Relaxed structures: P-4m2 Ga2AsP(100) [zincblende (110)] on I4mm Pb2ZrTiO6(110) [perovskite (100)]

3 cells of Ga2AsP(100) on 2 of Pb2ZrTiO6(110), with [001] along [1-11]; the film is strained by +4.2% and −2.1% in the plane and −0.9% along its normal. The learned potential PET-MAD placed the film on the substrate, for up to three pairs of terminations. DFT then relaxed up to 6 Å on each side of the interface, with the rest of the substrate held and the rest of the film rigid, and the same atoms of each slab alone.

The strained slab of P-4m2 Ga2AsP(100) [zincblende (110)] alone (18 As, 36 Ga and 18 P atoms), relaxed in r2SCAN+rVV10:
72
Lattice="5.7721 0 0 -0.3536 11.5387 0 0 0 35.84" pbc="T T F"
P 4.417 2.983 7.069
P 4.299 6.83 7.069
P 4.181 10.676 7.069
Ga 5.642 1.09 7.617
Ga 5.524 4.936 7.618
Ga 5.406 8.783 7.617
As 1.744 1.068 9.132
Ga 3.176 3.012 9.098
As 1.626 4.914 9.132
Ga 3.058 6.858 9.098
As 1.508 8.761 9.132
Ga 2.94 10.704 9.098
Ga 0.239 1.098 11.088
P 4.543 3 11.08
Ga 0.121 4.944 11.088
P 4.426 6.847 11.08
Ga 0.003 8.79 11.088
P 4.308 10.693 11.08
As 1.732 1.075 13.016
Ga 3.165 3.024 13.015
As 1.614 4.921 13.016
Ga 3.047 6.87 13.015
As 1.496 8.768 13.016
Ga 2.929 10.716 13.015
Ga 0.247 1.079 14.955
P 4.557 2.987 14.953
Ga 0.129 4.925 14.955
P 4.439 6.833 14.953
Ga 0.011 8.771 14.955
P 4.321 10.679 14.953
As 1.732 1.075 16.893
Ga 3.165 3.024 16.892
As 1.614 4.921 16.893
Ga 3.047 6.87 16.892
As 1.496 8.768 16.893
Ga 2.929 10.716 16.892
Ga 0.247 1.079 18.832
P 4.557 2.987 18.83
Ga 0.129 4.925 18.832
P 4.439 6.833 18.83
Ga 0.011 8.771 18.832
P 4.321 10.679 18.83
As 1.732 1.075 20.77
Ga 3.165 3.024 20.77
As 1.614 4.921 20.77
Ga 3.047 6.87 20.77
As 1.496 8.768 20.77
Ga 2.929 10.716 20.77
Ga 0.247 1.079 22.709
P 4.557 2.987 22.707
Ga 0.129 4.925 22.709
P 4.439 6.833 22.707
Ga 0.011 8.771 22.709
P 4.321 10.679 22.707
Ga 3.148 3 24.621
Ga 3.03 6.847 24.621
Ga 2.912 10.693 24.621
As 1.698 1.055 24.673
As 1.58 4.901 24.673
As 1.462 8.748 24.673
P 4.563 2.978 26.555
P 4.445 6.824 26.555
P 4.327 10.671 26.555
Ga 0.25 1.073 26.692
Ga 0.132 4.919 26.692
Ga 0.014 8.765 26.692
Ga 2.748 2.991 28.034
Ga 2.63 6.837 28.034
Ga 2.512 10.684 28.034
As 1.588 1.04 28.771
As 1.47 4.886 28.771
As 1.352 8.732 28.771

The interface (18 As, 36 Ga, 60 O, 18 P, 20 Pb, 10 Ti and 10 Zr atoms), relaxed in r2SCAN+rVV10:
172
Lattice="5.7721 0 0 -0.3536 11.5387 0 0 0 56" pbc="T T F"
Pb 1.294 1.429 6.832
O 4.803 1.557 6.805
Pb 1.118 7.198 6.832
O 4.627 7.326 6.805
O 1.717 3.702 6.935
Pb 4.093 3.868 6.907
O 1.54 9.471 6.935
Pb 3.916 9.637 6.907
O -0.027 5.159 8.699
O 2.817 5.53 8.722
O -0.204 10.928 8.699
O 2.641 11.3 8.722
Zr 4.496 1.132 8.799
Ti 1.471 4.09 8.758
Zr 4.319 6.901 8.799
Ti 1.294 9.86 8.758
O 0.627 2.264 8.9
O 3.432 2.859 8.857
O 0.45 8.033 8.9
O 3.255 8.628 8.857
O 1.743 3.917 10.767
O 1.566 9.687 10.767
O 4.72 1.108 10.889
Pb 1.432 1.331 10.916
Pb 4.185 4.1 10.861
O 4.543 6.878 10.889
Pb 1.256 7.1 10.916
Pb 4.008 9.869 10.861
Ti 4.495 1.239 12.846
O 0.276 2.449 12.846
O 3.178 2.515 12.846
Zr 1.508 4.136 12.846
O 3.156 5.418 12.846
O 0.105 5.496 12.846
Ti 4.318 7.008 12.846
O 0.1 8.218 12.846
O 3.002 8.285 12.846
Zr 1.331 9.905 12.846
O 2.979 11.188 12.846
O -0.072 11.265 12.846
O 4.691 1.049 14.796
O 4.514 6.818 14.796
Pb 1.448 1.395 14.855
O 1.716 3.934 14.914
Pb 4.246 4.279 14.855
Pb 1.271 7.164 14.855
O 1.539 9.703 14.914
Pb 4.069 10.049 14.855
Zr 4.482 1.251 16.864
O 0.358 2.534 16.864
O 3.08 2.611 16.864
Ti 1.52 4.124 16.864
O 3.074 5.334 16.864
O 0.204 5.4 16.864
Zr 4.305 7.021 16.864
O 0.182 8.303 16.864
O 2.903 8.38 16.864
Ti 1.343 9.893 16.864
O 2.897 11.103 16.864
O 0.027 11.169 16.864
O 1.716 3.934 18.815
O 1.539 9.703 18.815
O 4.691 1.049 18.933
Pb 1.448 1.395 18.874
Pb 4.246 4.279 18.874
O 4.514 6.818 18.933
Pb 1.271 7.164 18.874
Pb 4.069 10.049 18.874
O 0.243 2.48 20.772
Zr 1.514 4.065 20.832
O 0.134 8.203 20.802
Ti 4.502 1.238 20.927
O 3.217 2.614 20.881
O 0.171 5.534 20.865
O 3.14 5.468 20.883
Ti 4.305 6.984 20.883
O 3.002 8.274 20.892
Zr 1.4 9.893 20.896
O 2.942 11.245 20.885
O -0.083 11.214 20.993
Pb 1.281 6.919 22.584
O 4.589 1.351 22.843
Pb 4.262 3.8 22.911
O 1.545 4.143 22.932
O 4.655 6.935 22.885
O 1.226 9.459 23.026
Pb 4.553 10.045 22.979
Pb 1.592 1.181 23.248
O -0.171 11.385 24.568
O 3.008 2.663 24.675
Ti 1.486 4.121 24.718
O 2.711 11.329 24.679
O 3.302 8.526 24.777
Ti 1.891 9.693 24.779
O 0.292 2.664 24.917
Zr 4.304 6.695 24.875
Zr 4.547 1.241 25.017
O 2.963 5.357 24.976
O 0.233 5.503 25.049
O 0.904 9.122 26.137
As 4.542 3.463 27.578
As 4.369 11.268 27.569
As 4.445 7.348 27.668
Ga 0.072 9.315 27.766
Ga -0.028 5.433 28.199
Ga 0.114 1.644 28.348
Ga 3.214 3.56 29.649
Ga 3.009 7.427 29.621
P 1.576 9.323 29.632
Ga 2.969 11.226 29.592
P 1.74 5.44 29.719
P 1.909 1.606 29.779
As 4.666 3.534 31.626
As 4.523 7.389 31.583
Ga 0.225 9.325 31.604
As 4.416 11.206 31.593
Ga 0.433 1.618 31.67
Ga 0.314 5.49 31.65
P 1.841 1.613 33.558
Ga 3.185 3.551 33.559
P 1.723 5.459 33.558
Ga 3.067 7.397 33.559
P 1.605 9.305 33.558
Ga 2.949 11.243 33.559
Ga 0.449 1.65 35.497
As 4.67 3.547 35.498
Ga 0.331 5.496 35.497
As 4.552 7.393 35.498
Ga 0.214 9.342 35.497
As 4.434 11.239 35.498
P 1.841 1.613 37.435
Ga 3.185 3.551 37.437
P 1.723 5.459 37.435
Ga 3.067 7.397 37.437
P 1.605 9.305 37.435
Ga 2.949 11.243 37.437
Ga 0.449 1.65 39.374
As 4.67 3.547 39.375
Ga 0.331 5.496 39.374
As 4.552 7.393 39.375
Ga 0.214 9.342 39.374
As 4.434 11.239 39.375
P 1.841 1.613 41.312
Ga 3.185 3.551 41.314
P 1.723 5.459 41.312
Ga 3.067 7.397 41.314
P 1.605 9.305 41.312
Ga 2.949 11.243 41.314
Ga 0.449 1.65 43.251
As 4.67 3.547 43.252
Ga 0.331 5.496 43.251
As 4.552 7.393 43.252
Ga 0.214 9.342 43.251
As 4.434 11.239 43.252
P 1.826 1.621 45.187
Ga 3.178 3.565 45.181
P 1.709 5.468 45.187
Ga 3.06 7.412 45.181
P 1.591 9.314 45.187
Ga 2.942 11.258 45.181
As 4.685 3.537 47.133
As 4.567 7.383 47.133
As 4.449 11.23 47.133
Ga 0.46 1.634 47.169
Ga 0.342 5.48 47.169
Ga 0.224 9.326 47.169
Ga 2.812 3.566 48.644
Ga 2.694 7.412 48.644
Ga 2.576 11.259 48.644
P 1.705 1.614 49.192
P 1.587 5.46 49.192
P 1.469 9.306 49.192

The strained slab of P-4m2 Ga2AsP(100) [zincblende (110)] alone (18 As, 36 Ga and 18 P atoms), relaxed in r2SCAN+rVV10:
72
Lattice="5.7721 0 0 -0.3536 11.5387 0 0 0 35.84" pbc="T T F"
As 4.538 3.503 7.074
As 4.42 7.349 7.073
As 4.302 11.195 7.074
Ga 0.037 1.608 7.82
Ga -0.081 5.455 7.82
Ga -0.198 9.301 7.82
Ga 3.197 3.544 9.153
Ga 3.079 7.39 9.153
Ga 2.961 11.236 9.153
P 1.857 1.598 9.285
P 1.739 5.444 9.285
P 1.621 9.291 9.285
Ga 0.443 1.622 11.226
As 4.647 3.521 11.168
Ga 0.325 5.469 11.225
As 4.529 7.367 11.168
Ga 0.207 9.315 11.225
As 4.411 11.213 11.168
P 1.846 1.606 13.136
Ga 3.19 3.544 13.138
P 1.728 5.452 13.136
Ga 3.072 7.39 13.138
P 1.61 9.298 13.136
Ga 2.955 11.236 13.138
Ga 0.455 1.643 15.075
As 4.675 3.54 15.076
Ga 0.337 5.489 15.075
As 4.558 7.386 15.076
Ga 0.219 9.335 15.075
As 4.44 11.233 15.076
P 1.846 1.606 17.013
Ga 3.19 3.544 17.015
P 1.728 5.452 17.013
Ga 3.072 7.39 17.015
P 1.61 9.298 17.013
Ga 2.955 11.236 17.015
Ga 0.455 1.643 18.952
As 4.675 3.54 18.953
Ga 0.337 5.489 18.952
As 4.558 7.386 18.953
Ga 0.219 9.335 18.952
As 4.44 11.233 18.953
P 1.846 1.606 20.89
Ga 3.19 3.544 20.892
P 1.728 5.452 20.89
Ga 3.072 7.39 20.892
P 1.61 9.298 20.89
Ga 2.955 11.236 20.892
Ga 0.455 1.643 22.829
As 4.675 3.54 22.83
Ga 0.337 5.489 22.829
As 4.558 7.386 22.83
Ga 0.219 9.335 22.829
As 4.44 11.233 22.83
P 1.832 1.615 24.765
Ga 3.183 3.558 24.759
P 1.714 5.461 24.765
Ga 3.065 7.405 24.759
P 1.596 9.307 24.765
Ga 2.947 11.251 24.759
Ga 0.465 1.627 26.748
As 4.69 3.53 26.711
Ga 0.347 5.473 26.748
As 4.572 7.377 26.711
Ga 0.229 9.319 26.748
As 4.455 11.223 26.711
Ga 2.817 3.559 28.222
Ga 2.699 7.406 28.222
Ga 2.581 11.252 28.222
P 1.71 1.607 28.77
P 1.592 5.453 28.77
P 1.475 9.299 28.77

The interface (18 As, 36 Ga, 60 O, 18 P, 20 Pb, 10 Ti and 10 Zr atoms), relaxed in r2SCAN+rVV10:
172
Lattice="5.7721 0 0 -0.3536 11.5387 0 0 0 56" pbc="T T F"
O 0.216 2.483 7.054
O 3.178 2.519 7.141
Zr 1.514 4.131 7.137
O 0.097 5.491 7.119
O 3.113 5.479 7.062
O 0.039 8.253 7.054
O 3.001 8.288 7.141
Zr 1.337 9.9 7.137
O 2.937 11.248 7.062
O -0.08 11.26 7.119
Ti 4.5 1.241 7.238
Ti 4.323 7.011 7.238
Pb 1.519 1.359 8.93
Pb 4.305 4.229 8.905
Pb 1.342 7.129 8.93
Pb 4.128 9.998 8.905
O 4.66 1.079 9.033
O 4.483 6.848 9.033
O 1.671 3.965 9.085
O 1.494 9.734 9.085
Zr 4.483 1.246 11.114
O 0.354 2.541 11.103
O 3.076 2.591 11.065
Ti 1.515 4.126 11.105
O 3.079 5.32 11.099
O 0.221 5.396 11.089
Zr 4.306 7.015 11.114
O 0.177 8.31 11.103
O 2.899 8.36 11.065
Ti 1.338 9.896 11.105
O 2.903 11.089 11.099
O 0.044 11.165 11.089
O 1.716 3.934 13.03
O 1.539 9.703 13.03
O 4.691 1.049 13.148
Pb 1.448 1.395 13.089
Pb 4.246 4.279 13.089
O 4.514 6.818 13.148
Pb 1.271 7.164 13.089
Pb 4.069 10.049 13.089
Ti 4.495 1.239 15.098
O 0.276 2.449 15.098
O 3.178 2.515 15.098
Zr 1.508 4.136 15.098
O 3.156 5.418 15.098
O 0.105 5.496 15.098
Ti 4.318 7.008 15.098
O 0.1 8.218 15.098
O 3.002 8.285 15.098
Zr 1.331 9.905 15.098
O 2.979 11.188 15.098
O -0.072 11.265 15.098
O 4.691 1.049 17.049
O 4.514 6.818 17.049
Pb 1.448 1.395 17.108
Pb 4.246 4.279 17.108
Pb 1.271 7.164 17.108
Pb 4.069 10.049 17.108
O 1.716 3.934 17.166
O 1.539 9.703 17.166
Zr 4.482 1.251 19.117
O 0.358 2.534 19.117
O 3.08 2.611 19.117
Ti 1.52 4.124 19.117
O 3.074 5.334 19.117
O 0.204 5.4 19.117
Zr 4.305 7.021 19.117
O 0.182 8.303 19.117
O 2.903 8.38 19.117
Ti 1.343 9.893 19.117
O 2.897 11.103 19.117
O 0.027 11.169 19.117
Pb 1.507 1.41 21.02
O 4.791 0.957 21.117
O 1.665 3.98 21.069
Pb 4.296 4.295 21.098
Pb 1.234 7.149 21.087
O 1.423 9.673 21.1
Pb 4.165 10.088 21.102
O 4.591 6.815 21.209
O 3.144 2.477 22.852
O 3.013 11.126 22.936
Ti 4.555 1.283 23.088
O 0.238 2.518 23.072
O 3.242 5.341 23.052
Zr 1.639 4.054 23.164
Ti 4.224 7.038 23.21
O 2.863 8.236 23.194
Zr 1.416 9.864 23.158
O -0.032 11.262 23.235
O 0.286 5.496 23.313
O 0.016 8.289 23.296
Pb 1.816 1.195 24.752
O 4.261 1.09 24.878
O 4.422 6.67 25.009
Pb 0.967 7.012 25.03
Pb 4.435 4.325 25.094
Pb 4.227 10.385 25.138
O 2.029 3.696 25.344
O 1.846 10.264 25.377
Ga 1.627 3.208 27.215
P 0.511 1.074 27.323
Ga 1.406 10.575 27.255
P 0.233 5.034 27.518
P 0.086 8.685 27.473
Ga 1.398 6.919 28.098
As 3.278 2.981 29.131
Ga 4.903 1.11 29.222
As 3.063 10.716 29.152
Ga 4.709 4.874 29.444
Ga 4.606 8.873 29.424
As 3.282 6.856 29.477
P 0.454 1.089 31.228
Ga 1.851 2.995 31.177
Ga 1.616 10.765 31.18
P 0.38 4.901 31.305
Ga 1.653 6.883 31.316
P 0.263 8.819 31.301
Ga 4.857 1.113 33.186
As 3.306 3.011 33.187
Ga 4.739 4.96 33.186
As 3.188 6.857 33.187
Ga 4.621 8.806 33.186
As 3.07 10.703 33.187
P 0.477 1.076 35.124
Ga 1.821 3.015 35.126
P 0.359 4.923 35.124
Ga 1.703 6.861 35.126
P 0.241 8.769 35.124
Ga 1.585 10.707 35.126
Ga 4.857 1.113 37.063
As 3.306 3.011 37.064
Ga 4.739 4.96 37.063
As 3.188 6.857 37.064
Ga 4.621 8.806 37.063
As 3.07 10.703 37.064
P 0.477 1.076 39.001
Ga 1.821 3.015 39.003
P 0.359 4.923 39.001
Ga 1.703 6.861 39.003
P 0.241 8.769 39.001
Ga 1.585 10.707 39.003
Ga 4.857 1.113 40.94
As 3.306 3.011 40.941
Ga 4.739 4.96 40.94
As 3.188 6.857 40.941
Ga 4.621 8.806 40.94
As 3.07 10.703 40.941
P 0.477 1.076 42.878
Ga 1.821 3.015 42.88
P 0.359 4.923 42.878
Ga 1.703 6.861 42.88
P 0.241 8.769 42.878
Ga 1.585 10.707 42.88
Ga 4.84 1.09 44.792
As 3.272 2.991 44.844
Ga 4.722 4.936 44.792
As 3.154 6.837 44.844
Ga 4.604 8.782 44.792
As 3.036 10.683 44.844
P 0.483 1.067 46.726
P 0.365 4.914 46.726
P 0.247 8.76 46.726
Ga 1.824 3.009 46.863
Ga 1.706 6.855 46.863
Ga 1.588 10.701 46.863
Ga 4.44 1.081 48.205
Ga 4.322 4.927 48.205
Ga 4.204 8.773 48.205
As 3.162 2.975 48.942
As 3.044 6.822 48.942
As 2.926 10.668 48.942
